Relaxed structures from a DFT study of interstitial H in amorphous Ga2O3

They can include metastable forms and reference structures, such as a clean host or a free molecule. Learned potentials proposed many of the starting structures, and made any amorphous part.

A periodic cell (Ga72HO108, charge -1), relaxed in r2SCAN:
181
Lattice="12.8044 0 0 0 12.8044 0 0 0 12.8044" pbc="T T T"
O 7.629 3.848 0.139
O 0.124 11.826 0.135
O 6.275 1.437 0.243
Ga 8.034 2.08 0.305
O 11.513 2.136 0.277
O 10.216 12.076 0.327
Ga 2.935 7.663 0.355
O 5.334 11.208 0.444
Ga 1.846 12.734 0.492
Ga 8.658 10.994 0.72
Ga 11.659 0.33 0.821
O 4.429 6.441 0.791
O 11.799 8.811 0.841
O 3.629 2.603 0.884
O 11.965 5.924 0.867
Ga 9.979 8.376 0.859
O 4.058 8.985 1.062
O 2.456 11.077 1.264
Ga 7.137 5.057 1.448
Ga 5.295 2.288 1.61
O 0.818 3.44 1.642
O 7.038 6.906 1.597
O 1.696 7.395 1.655
Ga 12.621 7.385 1.826
Ga 5.27 7.732 1.885
O 7.44 11.924 1.926
O 8.635 1.725 2.007
O 5.626 4.111 2.024
O 1.982 0.849 2.104
O 9 9.764 2.234
Ga 5.954 10.865 2.163
O 10.593 4.22 2.428
Ga 12.414 4.516 2.489
O 12.144 0.359 2.607
Ga 2.274 2.697 2.551
O 9.709 7.407 2.58
O 6.334 9.136 2.608
Ga 7.92 8.12 2.79
Ga 3.009 10.746 2.921
O 8.196 4.713 2.97
O 5.752 1.276 3.062
Ga 9.207 3.085 3.138
Ga 7.689 0.513 3.221
Ga 9.774 5.717 3.215
O 2.879 4.275 3.324
Ga 4.534 4.946 3.31
O 0.068 6.141 3.288
O 0.171 8.754 3.333
O 4.635 11.537 3.272
Ga 1.8 7.92 3.462
H 11.073 9.921 3.47
O 4.888 6.79 3.559
Ga 1.014 0.361 3.695
O 3.209 9.1 3.728
O 9.49 12.439 3.723
Ga 9.701 10.6 3.807
Ga 11.02 0.601 4.054
O 1.826 11.51 4.138
O 0.117 3.786 4.226
O 2.021 1.805 4.371
O 7.835 2.258 4.441
Ga 5.085 0.038 4.52
O 10.375 2.289 4.455
O 7.594 7.325 4.537
O 6.886 12.408 4.699
O 5.676 4.419 4.805
Ga 1.2 5.356 4.769
O 2.339 6.893 4.859
Ga 12.175 9.372 4.867
O 10.159 5.262 4.954
Ga 4.141 8.031 5.01
O 12.503 0.374 5.133
O 8.446 10.133 5.122
Ga 6.211 2.72 5.344
Ga 6.419 6.027 5.337
O 5.672 9.278 5.482
O 4.856 1.508 5.643
Ga 11.606 3.869 5.555
O 11.261 10.886 5.646
Ga 7.419 8.724 5.755
Ga 2.241 10.799 5.814
Ga 8.957 2.07 5.973
Ga 1.633 2.62 5.964
O 10.994 8.325 5.954
O 0.906 9.366 5.951
O 2.241 4.393 6.086
O 12.615 5.526 6.106
Ga 7.863 11.671 6.114
O 4.015 11.865 6.113
O 4.993 6.843 6.233
O 8.991 0.319 6.515
Ga 9.231 5.074 6.539
O 3.296 9.326 6.506
O 12.708 2.786 6.713
O 10.016 3.398 6.734
Ga 12.304 12.142 6.7
O 7.543 5.654 6.784
O 7.315 2.713 6.901
Ga 11.682 6.857 6.851
Ga 4.972 10.243 6.914
O 1.361 11.894 7.054
Ga 10.685 9.762 7.191
Ga 4.024 0.644 7.254
O 6.428 11.37 7.325
O 2.619 1.87 7.392
Ga 1.618 8.448 7.449
O 7.821 8.278 7.485
O 9.093 10.819 7.628
Ga 2.475 5.158 7.727
O 10.321 5.973 7.742
O 11.296 0.537 7.849
O 2.792 6.966 7.961
Ga 4.635 7.316 7.975
O 12.049 10.745 8.025
O 12.79 7.676 8.081
Ga 11.998 2.226 8.313
Ga 9.606 12.594 8.293
O 5.486 0.931 8.381
O 3.856 4.065 8.437
O 5.062 9.018 8.488
Ga 6.943 2.062 8.579
Ga 7.6 6.644 8.561
Ga 1.741 11.367 8.812
O 10.423 8.949 8.91
Ga 8.506 9.412 8.947
O 3.278 12.387 8.9
O 5.738 6.223 9.003
O 1.873 9.497 9.004
O 8.033 0.571 9.071
Ga 2.37 2.747 9.069
O 1.391 4.458 9.085
Ga 6.556 12.146 9.087
O 0.715 1.84 9.361
O 10.885 3.246 9.376
Ga 10.275 5.015 9.399
O 8.426 5.162 9.367
Ga 5.21 4.475 9.561
Ga 12.014 7.879 9.817
O 7.07 10.435 9.766
Ga 11.625 10.809 9.789
O 6.648 3.33 9.911
O 8.12 7.86 9.925
O 9.992 11.654 9.968
O 0.496 11.795 10.111
Ga 5.582 9.41 10.299
O 11.187 6.316 10.378
Ga 3.826 0.31 10.507
O 3.45 2.16 10.523
O 0.871 7.125 10.583
Ga 2.331 8.561 10.586
Ga 0.274 0.694 10.739
Ga 0.907 5.261 10.728
O 5.577 12.576 10.668
O 11.269 0.927 10.807
O 12.057 9.454 10.942
O 3.904 9.902 10.887
Ga 7.848 4.477 11.098
Ga 10.716 2.688 11.326
O 4.664 4.685 11.311
O 9.734 4.339 11.444
O 3.385 7.212 11.358
Ga 9.603 12.754 11.425
O 12.265 4.213 11.549
O 9.019 1.727 11.637
O 6.045 8.254 11.656
O 6.981 5.979 11.752
Ga 5.14 6.512 11.842
Ga 7.91 7.7 11.759
Ga 3.506 3.41 12.009
O 1.891 4.225 11.952
O 3.093 12.312 11.975
O 7.967 11.989 12.06
O 1.156 1.396 12.196
Ga 10.892 5.683 12.18
O 1.771 9.245 12.261
Ga 6.261 12.502 12.364
O 9.515 6.909 12.595
O 8.721 9.305 12.608
Ga 0.08 9.955 12.572
Ga 0.436 3.073 12.704
Ga 3.644 10.502 12.659

A periodic cell (Ga72HO108, charge -1), relaxed in HSE06:
181
Lattice="12.8044 0 0 0 12.8044 0 0 0 12.8044" pbc="T T T"
O 7.63 3.854 0.131
O 6.289 1.431 0.244
O 0.129 11.809 0.155
Ga 8.037 2.088 0.304
O 11.52 2.118 0.279
O 10.221 12.073 0.322
Ga 2.94 7.673 0.356
O 5.348 11.216 0.443
Ga 1.849 12.726 0.492
Ga 8.664 10.989 0.716
Ga 11.665 0.317 0.825
O 4.428 6.448 0.785
O 11.796 8.805 0.842
O 3.644 2.594 0.867
O 11.953 5.926 0.867
Ga 9.975 8.371 0.862
O 4.068 8.984 1.057
O 2.479 11.081 1.269
Ga 7.139 5.044 1.456
Ga 5.299 2.281 1.602
O 0.815 3.432 1.648
O 7.029 6.888 1.607
O 1.693 7.414 1.651
Ga 12.624 7.38 1.818
Ga 5.268 7.725 1.888
O 7.452 11.906 1.931
O 8.63 1.73 2.006
O 5.635 4.099 2.029
O 1.977 0.846 2.102
O 9.001 9.75 2.232
Ga 5.961 10.86 2.159
O 10.607 4.215 2.446
Ga 12.424 4.511 2.5
O 12.141 0.35 2.612
Ga 2.275 2.688 2.552
O 9.693 7.391 2.571
O 6.338 9.13 2.595
Ga 7.913 8.106 2.786
Ga 3.017 10.753 2.93
O 5.759 1.258 3.042
O 8.212 4.699 2.958
Ga 9.214 3.077 3.138
Ga 7.691 0.509 3.212
Ga 9.778 5.708 3.214
O 2.914 4.236 3.317
Ga 4.545 4.939 3.311
O 0.081 6.139 3.275
O 0.157 8.744 3.348
O 4.647 11.528 3.277
Ga 1.791 7.926 3.458
H 11.063 9.911 3.477
O 4.872 6.787 3.552
Ga 1.008 0.356 3.695
O 3.2 9.101 3.726
O 9.493 12.431 3.72
Ga 9.687 10.592 3.801
Ga 11.018 0.592 4.055
O 1.837 11.515 4.145
O 0.112 3.809 4.247
O 1.992 1.811 4.367
O 7.829 2.261 4.441
Ga 5.103 0.044 4.506
O 10.365 2.275 4.453
O 7.578 7.33 4.539
O 6.896 12.412 4.695
O 5.69 4.425 4.805
Ga 1.171 5.384 4.795
O 2.33 6.895 4.847
Ga 12.177 9.369 4.884
O 10.154 5.27 4.954
Ga 4.136 8.032 5.001
O 12.498 0.367 5.131
O 8.442 10.138 5.128
Ga 6.213 2.724 5.347
Ga 6.419 6.031 5.351
O 5.667 9.275 5.484
O 4.862 1.505 5.629
Ga 11.6 3.885 5.569
O 11.271 10.884 5.645
Ga 7.413 8.731 5.753
Ga 2.24 10.8 5.822
Ga 8.951 2.073 5.964
Ga 1.621 2.634 5.955
O 10.997 8.336 5.98
O 0.911 9.359 5.962
O 2.216 4.408 6.095
O 12.59 5.55 6.113
Ga 7.864 11.68 6.114
O 4.013 11.866 6.122
O 4.99 6.851 6.226
O 8.982 0.33 6.517
Ga 9.235 5.086 6.54
O 3.296 9.33 6.503
O 12.701 2.796 6.716
O 10.006 3.407 6.718
Ga 12.301 12.146 6.701
O 7.552 5.665 6.786
O 7.309 2.713 6.9
Ga 11.675 6.875 6.882
Ga 4.969 10.249 6.907
O 1.354 11.883 7.06
Ga 4.018 0.646 7.245
Ga 10.678 9.783 7.19
O 6.428 11.371 7.32
O 2.62 1.88 7.377
O 7.819 8.284 7.481
Ga 1.623 8.452 7.46
O 9.089 10.836 7.623
Ga 2.486 5.152 7.738
O 11.289 0.546 7.84
O 10.319 5.976 7.751
O 2.795 6.963 7.951
Ga 4.633 7.325 7.965
O 12.044 10.755 8.02
O 12.792 7.685 8.103
Ga 11.998 2.225 8.315
Ga 9.602 12.605 8.291
O 5.479 0.928 8.371
O 3.864 4.066 8.433
O 5.054 9.023 8.484
Ga 6.931 2.063 8.573
Ga 7.599 6.649 8.563
Ga 1.722 11.369 8.822
O 10.417 9.003 8.927
Ga 8.498 9.421 8.937
O 3.252 12.399 8.909
O 5.737 6.229 8.985
O 1.881 9.497 9.014
O 8.021 0.577 9.06
Ga 2.37 2.734 9.062
O 1.41 4.446 9.095
Ga 6.554 12.151 9.078
O 0.715 1.827 9.353
O 10.896 3.257 9.373
Ga 10.275 5.016 9.406
O 8.431 5.175 9.374
Ga 5.211 4.488 9.556
O 7.061 10.438 9.754
Ga 11.585 10.762 9.774
O 6.649 3.345 9.893
O 8.123 7.869 9.915
Ga 12.061 7.855 9.851
O 9.993 11.676 9.965
O 0.469 11.782 10.11
Ga 5.581 9.41 10.292
O 11.192 6.312 10.384
Ga 3.823 0.307 10.508
O 3.446 2.156 10.516
O 0.892 7.096 10.596
Ga 2.349 8.576 10.598
Ga 0.263 0.682 10.728
Ga 0.914 5.233 10.739
O 5.576 12.582 10.662
O 11.267 0.942 10.805
O 12.069 9.437 10.943
O 3.912 9.904 10.898
Ga 7.85 4.486 11.095
Ga 10.725 2.693 11.33
O 4.654 4.693 11.299
O 9.737 4.34 11.442
O 3.394 7.228 11.364
Ga 9.611 12.761 11.43
O 9.029 1.729 11.648
O 12.268 4.199 11.558
O 6.052 8.251 11.636
O 6.98 5.984 11.737
Ga 7.914 7.703 11.744
Ga 5.141 6.516 11.844
Ga 3.512 3.405 12
O 1.89 4.201 11.959
O 3.101 12.313 11.98
O 7.975 11.992 12.064
O 1.142 1.375 12.19
Ga 10.887 5.684 12.181
O 1.769 9.241 12.264
Ga 6.27 12.504 12.352
O 9.515 6.916 12.584
O 8.72 9.3 12.615
Ga 0.081 9.948 12.574
Ga 0.437 3.052 12.711
Ga 3.663 10.51 12.667

A periodic cell (Ga72HO108, charge -1), relaxed in r2SCAN:
181
Lattice="12.8044 0 0 0 12.8044 0 0 0 12.8044" pbc="T T T"
O 8.537 9.345 0.132
O 0.154 11.752 0.11
O 10.292 12.135 0.212
O 6.343 1.297 0.307
Ga 8.079 1.982 0.263
Ga 2.835 7.596 0.312
O 11.547 2.036 0.38
O 5.385 11.115 0.491
Ga 1.878 12.627 0.514
O 4.299 6.365 0.823
Ga 8.78 11.135 0.803
Ga 11.721 0.258 0.864
O 3.728 2.514 0.863
O 11.873 8.831 0.872
O 4 8.897 1.035
Ga 9.982 8.592 1.09
Ga 7.242 5.012 1.25
O 2.456 10.968 1.276
Ga 12.391 6.926 1.356
O 1.464 7.377 1.51
Ga 5.402 2.278 1.582
O 0.974 3.224 1.741
O 6.805 6.748 1.714
O 8.696 1.793 1.99
O 5.807 4.056 2.032
Ga 5.107 7.674 1.952
O 2.081 0.694 2.149
O 7.518 11.846 2.085
O 9.818 10.246 2.172
Ga 6.004 10.808 2.222
O 11.068 4.173 2.365
Ga 2.506 2.495 2.53
O 8.662 4.828 2.465
H 12.475 9.055 2.517
O 6.342 9.052 2.644
O 12.166 0.278 2.679
O 9.461 7.672 2.69
Ga 0.013 4.259 2.849
Ga 10.304 5.926 2.821
Ga 9.514 3.21 2.926
Ga 2.979 10.611 2.944
Ga 7.671 7.764 2.95
O 5.731 1.241 3.056
Ga 7.681 0.641 3.269
Ga 4.654 4.877 3.257
O 4.618 11.418 3.317
O 3.148 3.954 3.391
O 0.69 5.914 3.433
Ga 1.64 7.625 3.363
O 0.113 8.861 3.383
O 4.671 6.742 3.59
O 3.052 8.903 3.618
Ga 1.023 0.291 3.719
O 9.402 12.618 3.815
Ga 9.525 10.772 3.861
Ga 11.007 0.63 4.094
O 1.804 11.436 4.15
O 7.805 2.328 4.402
O 10.429 2.369 4.425
Ga 5.024 0.025 4.487
O 2.019 1.674 4.457
O 0.254 3.663 4.564
O 10.213 5.344 4.678
O 7.417 7.22 4.714
O 6.828 12.479 4.732
O 5.714 4.405 4.813
Ga 12.192 9.383 4.968
Ga 3.955 8 5.055
O 8.245 10.154 5.08
O 10.936 10.705 5.084
O 12.445 0.264 5.196
Ga 1.204 5.459 5.169
O 2.133 7.131 5.174
Ga 6.179 2.68 5.322
O 5.518 9.256 5.5
O 4.806 1.493 5.623
Ga 6.28 5.958 5.561
Ga 11.555 3.828 5.665
Ga 7.262 8.746 5.775
Ga 8.897 2.174 5.928
O 10.946 8.332 5.926
Ga 2.186 10.899 5.879
Ga 1.579 2.655 5.964
O 0.818 9.522 6.052
Ga 7.756 11.76 6.144
O 3.938 11.884 6.144
Ga 9.2 5.298 6.197
O 12.467 5.53 6.245
O 2.245 4.432 6.287
O 4.85 6.824 6.308
O 8.959 0.423 6.5
O 3.206 9.371 6.521
O 9.898 3.591 6.625
O 12.675 2.772 6.849
O 7.254 2.72 6.886
O 7.537 5.633 6.869
Ga 11.604 6.948 6.933
Ga 10.408 9.861 6.949
Ga 4.885 10.259 6.938
Ga 12.395 12.439 6.905
O 1.371 11.974 7.182
Ga 3.997 0.693 7.25
O 6.316 11.4 7.348
O 2.606 1.914 7.414
Ga 1.653 8.451 7.403
O 7.751 8.322 7.503
O 8.93 10.934 7.514
O 10.119 6.122 7.616
O 11.765 10.896 7.688
O 11.232 0.685 7.912
Ga 2.491 5.164 7.968
O 2.783 6.989 8.092
Ga 4.623 7.31 8.064
O 12.788 7.755 8.064
Ga 9.556 12.674 8.259
O 5.437 0.97 8.406
Ga 12.03 2.281 8.498
O 3.907 4.071 8.503
O 5.03 9.032 8.505
Ga 6.914 2.086 8.565
Ga 7.642 6.681 8.602
O 10.307 9.146 8.748
Ga 8.436 9.472 8.941
Ga 1.786 11.359 8.916
O 1.875 9.492 8.997
O 3.285 12.401 8.978
O 7.979 0.588 9.059
Ga 2.351 2.704 9.132
Ga 10.229 5.013 9.139
O 5.78 6.252 9.064
Ga 6.496 12.182 9.092
O 10.741 3.279 9.313
O 1.423 4.4 9.272
O 0.76 1.696 9.384
O 8.446 5.243 9.489
Ga 11.46 10.614 9.544
Ga 5.25 4.49 9.612
O 7.044 10.47 9.783
O 6.689 3.357 9.893
Ga 12.282 7.747 9.871
O 9.957 11.671 9.882
O 8.149 7.924 9.984
O 0.331 11.701 9.994
O 11.198 6.263 10.14
Ga 5.594 9.395 10.31
O 1.049 7.029 10.492
Ga 2.431 8.531 10.533
Ga 3.836 0.333 10.577
O 3.454 2.171 10.586
O 5.582 12.58 10.7
Ga 0.242 0.577 10.776
O 11.277 0.977 10.757
O 12.023 9.361 10.82
O 3.929 9.893 10.891
Ga 0.813 5.195 11.007
Ga 7.888 4.458 11.129
O 12.404 3.706 11.345
O 3.459 7.202 11.349
Ga 10.773 2.721 11.386
O 4.73 4.686 11.372
Ga 9.663 12.79 11.351
O 9.065 1.753 11.58
O 9.759 4.354 11.617
O 6.056 8.226 11.661
Ga 7.928 7.797 11.848
Ga 10.731 5.871 11.941
Ga 5.166 6.499 11.937
O 7.088 5.982 11.985
O 3.142 12.243 12.011
Ga 3.523 3.437 12.056
O 8.028 12.039 12.11
O 1.182 1.26 12.223
O 1.911 4.232 12.182
O 1.766 9.201 12.171
Ga 6.284 12.403 12.373
Ga 0.074 9.898 12.472
O 12.436 5.976 12.576
O 9.599 7.121 12.64
Ga 3.676 10.439 12.684
Ga 0.459 2.919 12.792
O 7.476 3.675 12.796

A periodic cell (Ga72HO108, charge -1), relaxed in HSE06:
181
Lattice="12.8044 0 0 0 12.8044 0 0 0 12.8044" pbc="T T T"
O 7.516 3.744 0.027
O 8.553 9.345 0.113
O 0.152 11.731 0.135
O 10.291 12.134 0.213
O 6.349 1.331 0.289
Ga 8.075 2.026 0.267
Ga 2.841 7.615 0.306
O 11.544 2.025 0.381
O 5.396 11.143 0.495
Ga 1.871 12.616 0.514
O 4.303 6.378 0.802
Ga 8.784 11.124 0.797
Ga 11.722 0.249 0.864
O 3.724 2.517 0.865
O 11.864 8.821 0.865
O 4.01 8.902 1.034
Ga 9.974 8.577 1.08
O 2.478 10.973 1.279
Ga 7.25 4.952 1.384
Ga 12.396 6.927 1.352
O 1.471 7.373 1.503
Ga 5.383 2.247 1.59
O 0.965 3.223 1.737
O 6.814 6.705 1.698
Ga 5.109 7.658 1.939
O 8.681 1.806 1.992
O 2.066 0.691 2.147
O 5.794 4.012 2.087
O 7.525 11.833 2.081
O 9.802 10.225 2.173
Ga 6.012 10.798 2.217
O 11.073 4.179 2.361
Ga 2.487 2.488 2.525
H 12.473 9.042 2.536
O 8.671 4.802 2.565
O 6.352 9.029 2.605
O 12.161 0.273 2.68
O 9.448 7.65 2.672
Ga 0.016 4.262 2.848
Ga 9.557 3.187 2.914
Ga 10.331 5.932 2.854
Ga 7.666 7.74 2.933
Ga 2.988 10.608 2.946
O 5.726 1.183 3.027
Ga 7.679 0.629 3.271
Ga 4.64 4.857 3.297
O 4.631 11.394 3.324
O 3.141 3.932 3.395
O 0.709 5.904 3.425
Ga 1.648 7.62 3.352
O 0.11 8.842 3.394
O 4.676 6.726 3.575
O 3.054 8.9 3.61
Ga 1.015 0.28 3.719
O 9.402 12.604 3.812
Ga 9.521 10.761 3.858
Ga 11.003 0.616 4.093
O 1.818 11.435 4.155
O 7.767 2.29 4.423
O 10.409 2.346 4.409
Ga 5.04 0.011 4.48
O 1.987 1.675 4.453
O 0.241 3.676 4.564
O 10.271 5.383 4.71
O 7.4 7.225 4.698
O 6.833 12.455 4.726
O 5.704 4.401 4.845
Ga 3.955 7.999 5.045
Ga 12.196 9.373 4.979
O 2.161 7.116 5.138
O 8.248 10.149 5.083
O 10.931 10.68 5.077
O 12.434 0.239 5.194
Ga 1.223 5.46 5.159
Ga 6.178 2.679 5.362
O 5.513 9.257 5.498
O 4.814 1.476 5.617
Ga 6.287 5.96 5.565
Ga 11.575 3.874 5.686
Ga 7.255 8.747 5.762
Ga 8.896 2.171 5.915
O 10.961 8.332 5.949
Ga 2.189 10.895 5.884
Ga 1.578 2.656 5.963
O 0.826 9.509 6.055
Ga 7.758 11.76 6.146
Ga 9.224 5.305 6.205
O 3.935 11.879 6.157
O 2.247 4.426 6.285
O 12.509 5.552 6.258
O 4.862 6.838 6.296
O 8.952 0.429 6.504
O 3.206 9.368 6.522
O 9.904 3.589 6.592
O 12.679 2.784 6.846
O 7.561 5.652 6.85
O 7.262 2.731 6.906
Ga 10.402 9.865 6.949
Ga 4.886 10.259 6.935
Ga 12.391 12.433 6.908
Ga 11.626 6.953 6.95
Ga 3.999 0.691 7.249
O 1.363 11.96 7.186
O 6.312 11.406 7.345
O 2.609 1.913 7.411
Ga 1.658 8.464 7.426
O 7.738 8.325 7.488
O 8.928 10.945 7.508
O 10.158 6.101 7.618
O 11.757 10.896 7.688
O 11.233 0.687 7.907
Ga 2.489 5.157 7.966
Ga 4.616 7.319 8.048
O 2.781 6.984 8.066
O 12.793 7.772 8.085
Ga 9.553 12.682 8.259
O 5.44 0.976 8.4
Ga 12.027 2.285 8.486
O 3.903 4.072 8.509
O 5.018 9.036 8.507
Ga 6.913 2.096 8.58
Ga 7.629 6.686 8.599
O 10.282 9.169 8.745
Ga 8.414 9.48 8.919
Ga 1.778 11.368 8.923
O 5.769 6.25 9.03
O 1.889 9.502 9.01
O 3.272 12.412 8.989
O 7.974 0.597 9.056
Ga 2.351 2.703 9.13
Ga 6.494 12.194 9.088
Ga 10.23 5.021 9.159
O 10.754 3.291 9.302
O 1.429 4.396 9.273
O 0.752 1.704 9.376
O 8.445 5.252 9.464
Ga 11.44 10.611 9.541
Ga 5.243 4.502 9.617
O 7.03 10.48 9.766
O 6.688 3.377 9.898
Ga 12.306 7.739 9.892
O 9.962 11.695 9.881
O 8.128 7.941 9.962
O 0.322 11.709 9.991
O 11.196 6.28 10.147
Ga 5.589 9.407 10.309
O 1.064 7.013 10.501
Ga 2.442 8.554 10.548
Ga 3.834 0.334 10.584
O 3.441 2.167 10.589
O 5.583 12.596 10.7
Ga 0.228 0.586 10.76
O 11.268 0.987 10.759
O 12.031 9.363 10.809
O 3.928 9.91 10.904
Ga 0.812 5.184 11.013
Ga 7.879 4.5 11.124
O 3.472 7.227 11.344
Ga 10.768 2.728 11.376
O 12.395 3.707 11.355
O 4.705 4.691 11.366
Ga 9.659 12.799 11.361
O 9.066 1.763 11.599
O 9.757 4.367 11.575
O 6.054 8.266 11.67
Ga 7.918 7.805 11.821
Ga 10.725 5.879 11.94
O 7.053 6.023 11.86
Ga 5.173 6.513 11.924
O 3.149 12.255 12.023
Ga 3.517 3.435 12.053
O 8.032 12.041 12.112
O 1.156 1.241 12.222
O 1.9 4.21 12.179
O 1.753 9.192 12.178
Ga 6.296 12.425 12.37
Ga 0.065 9.889 12.473
O 12.425 5.978 12.575
O 9.579 7.113 12.629
Ga 3.702 10.457 12.695
Ga 0.449 2.904 12.791

A periodic cell (Ga72HO108, charge -1), relaxed in r2SCAN:
181
Lattice="12.8044 0 0 0 12.8044 0 0 0 12.8044" pbc="T T T"
Ga 0.451 2.997 0.017
O 0.12 11.768 0.032
O 8.555 9.333 0.094
O 10.232 12.152 0.234
O 6.294 1.317 0.289
Ga 8.041 2.01 0.32
Ga 3.02 7.528 0.309
O 11.541 2.115 0.396
O 5.325 11.113 0.473
Ga 1.829 12.642 0.464
O 11.826 8.796 0.668
Ga 11.698 0.303 0.759
O 3.753 2.558 0.819
O 4.499 6.35 0.797
Ga 8.729 11.119 0.788
Ga 12.61 7.169 1.101
Ga 9.991 8.597 1.063
O 4.021 8.887 1.125
Ga 7.369 5.048 1.182
O 2.43 10.997 1.279
O 1.613 7.227 1.413
Ga 5.403 2.316 1.609
O 0.933 3.411 1.789
O 6.96 6.72 1.82
Ga 5.246 7.661 1.939
O 7.45 11.819 2.047
O 1.965 0.76 2.077
O 8.352 1.896 2.13
O 6.009 4.045 2.169
O 9.041 4.706 2.153
O 9.686 10.175 2.191
Ga 5.937 10.785 2.201
O 11.934 5.847 2.278
Ga 2.469 2.51 2.449
O 12.094 0.27 2.576
O 6.427 9.051 2.61
O 9.616 7.586 2.702
Ga 0.553 4.784 2.916
O 5.607 1.175 3.034
Ga 10.239 5.846 3.039
Ga 7.805 7.826 3
Ga 2.938 10.646 2.957
Ga 1.683 7.798 3.191
O 12.779 8.447 3.224
Ga 7.521 0.546 3.26
O 3.282 3.84 3.313
Ga 4.714 4.871 3.305
O 4.586 11.38 3.319
Ga 8.695 3.326 3.401
O 4.647 6.761 3.539
Ga 0.898 0.382 3.662
O 1.638 6.056 3.741
O 2.984 8.956 3.758
O 9.306 12.625 3.792
Ga 10.864 0.748 3.871
Ga 9.45 10.781 3.877
O 10.415 2.544 4.024
O 1.778 11.581 4.098
O 1.842 1.805 4.394
Ga 4.931 0.03 4.51
O 7.649 2.138 4.556
O 0.269 4.029 4.565
O 8.135 4.685 4.684
O 7.435 7.338 4.723
Ga 12.051 9.195 4.665
O 6.718 12.399 4.732
O 10.68 5.33 4.765
O 5.484 4.436 4.987
O 10.898 10.588 5.002
O 12.241 0.369 5.086
Ga 4.108 7.821 5.06
O 8.136 10.135 5.067
Ga 11.444 3.543 5.301
Ga 6.04 2.764 5.436
H 1.422 8.898 5.424
Ga 6.68 5.758 5.519
Ga 1.124 5.915 5.529
O 4.731 1.548 5.63
O 5.336 9.266 5.576
O 0.781 9.594 5.699
Ga 7.123 8.75 5.844
Ga 1.55 2.875 5.884
O 2.374 7.481 5.857
O 10.984 8.226 5.893
Ga 2.135 11.13 5.851
O 3.89 12.038 6.046
Ga 9.314 5.136 6.111
Ga 7.666 11.692 6.144
Ga 8.654 2.114 6.155
O 5.192 6.779 6.307
O 2.158 4.625 6.382
O 8.818 0.358 6.538
O 9.923 3.355 6.516
Ga 11.972 6.789 6.608
O 12.601 2.861 6.705
Ga 12.247 12.463 6.771
Ga 10.459 9.742 6.901
O 2.971 9.854 6.931
O 7.12 2.782 7.013
O 7.793 5.738 7.011
Ga 4.764 10.311 7.024
O 1.226 12.099 7.127
Ga 3.934 0.787 7.234
O 2.55 2.037 7.359
O 10.583 5.817 7.395
O 6.234 11.399 7.369
O 7.699 8.379 7.548
O 8.93 10.877 7.485
Ga 1.905 8.334 7.57
O 11.741 10.896 7.599
O 11.129 0.69 7.851
Ga 4.869 7.266 8.039
O 0.108 7.757 7.959
Ga 2.711 5.177 8.053
Ga 11.933 2.304 8.34
Ga 9.498 12.606 8.257
O 5.37 0.968 8.436
O 4.127 4.061 8.393
O 3.062 6.971 8.375
O 5.047 9.024 8.515
Ga 7.75 6.7 8.646
Ga 6.842 2.055 8.676
O 10.351 9.127 8.717
Ga 1.73 11.318 8.806
Ga 8.467 9.506 8.926
O 3.2 12.423 8.908
Ga 10.367 5.03 9.043
O 7.936 0.561 9.096
Ga 2.247 2.673 9.11
O 1.764 9.469 9.127
Ga 6.454 12.154 9.115
O 5.929 6.272 9.192
O 0.639 1.737 9.297
O 10.743 3.269 9.314
O 1.569 4.427 9.31
O 8.615 5.288 9.526
Ga 11.468 10.63 9.478
Ga 5.354 4.502 9.601
Ga 12.33 7.778 9.735
O 7.051 10.471 9.794
O 6.786 3.379 9.937
O 0.298 11.741 9.915
O 9.938 11.653 9.876
O 8.258 7.958 9.996
O 11.243 6.3 10.082
Ga 5.606 9.385 10.31
O 1.082 7.047 10.441
Ga 3.776 0.311 10.524
O 3.387 2.16 10.535
Ga 2.447 8.498 10.575
Ga 0.206 0.61 10.711
O 12.05 9.376 10.739
O 5.519 12.561 10.7
O 11.236 0.955 10.817
O 3.944 9.857 10.914
Ga 0.852 5.233 11
Ga 7.998 4.452 11.12
O 12.432 3.746 11.331
O 4.757 4.676 11.335
Ga 10.792 2.729 11.401
O 3.512 7.173 11.365
Ga 9.6 12.786 11.351
O 6.106 8.21 11.642
O 9.052 1.753 11.655
O 9.814 4.346 11.695
Ga 7.988 7.805 11.83
Ga 10.761 5.9 11.866
Ga 5.264 6.472 11.863
Ga 3.525 3.439 11.998
O 7.184 5.988 12.005
O 3.07 12.226 11.96
O 7.972 12.013 12.093
O 1.124 1.304 12.192
O 1.938 4.278 12.205
O 1.787 9.217 12.205
Ga 0.083 9.936 12.359
Ga 6.232 12.421 12.381
O 12.468 6.063 12.469
O 9.637 7.095 12.674
Ga 3.616 10.428 12.683
O 7.443 3.684 12.759
